Relaxed crystal structures

ZrIr (Pm-3m), relaxed in PBE:
{"group": "Pm-3m", "cell": {"a": 3.306}, "sites": [["Zr", "1a", 0, 0, 0], ["Ir", "1b", 0.5, 0.5, 0.5]]}

ZrRu (Pm-3m), relaxed in PBE:
{"group": "Pm-3m", "cell": {"a": 3.269}, "sites": [["Zr", "1a", 0, 0, 0], ["Ru", "1b", 0.5, 0.5, 0.5]]}

HfRe (Pm-3m), relaxed in PBE:
{"group": "Pm-3m", "cell": {"a": 3.279}, "sites": [["Hf", "1a", 0, 0, 0], ["Re", "1b", 0.5, 0.5, 0.5]]}

HfTa (Pm-3m), relaxed in PBE:
{"group": "Pm-3m", "cell": {"a": 3.424}, "sites": [["Hf", "1a", 0, 0, 0], ["Ta", "1b", 0.5, 0.5, 0.5]]}

Hf (Im-3m), relaxed in PBE:
{"group": "Im-3m", "cell": {"a": 3.545}, "sites": [["Hf", "2a", 0, 0, 0]]}

ZrW (Pm-3m), relaxed in PBE:
{"group": "Pm-3m", "cell": {"a": 3.355}, "sites": [["Zr", "1a", 0, 0, 0], ["W", "1b", 0.5, 0.5, 0.5]]}

HfW (Pm-3m), relaxed in PBE:
{"group": "Pm-3m", "cell": {"a": 3.336}, "sites": [["Hf", "1a", 0, 0, 0], ["W", "1b", 0.5, 0.5, 0.5]]}
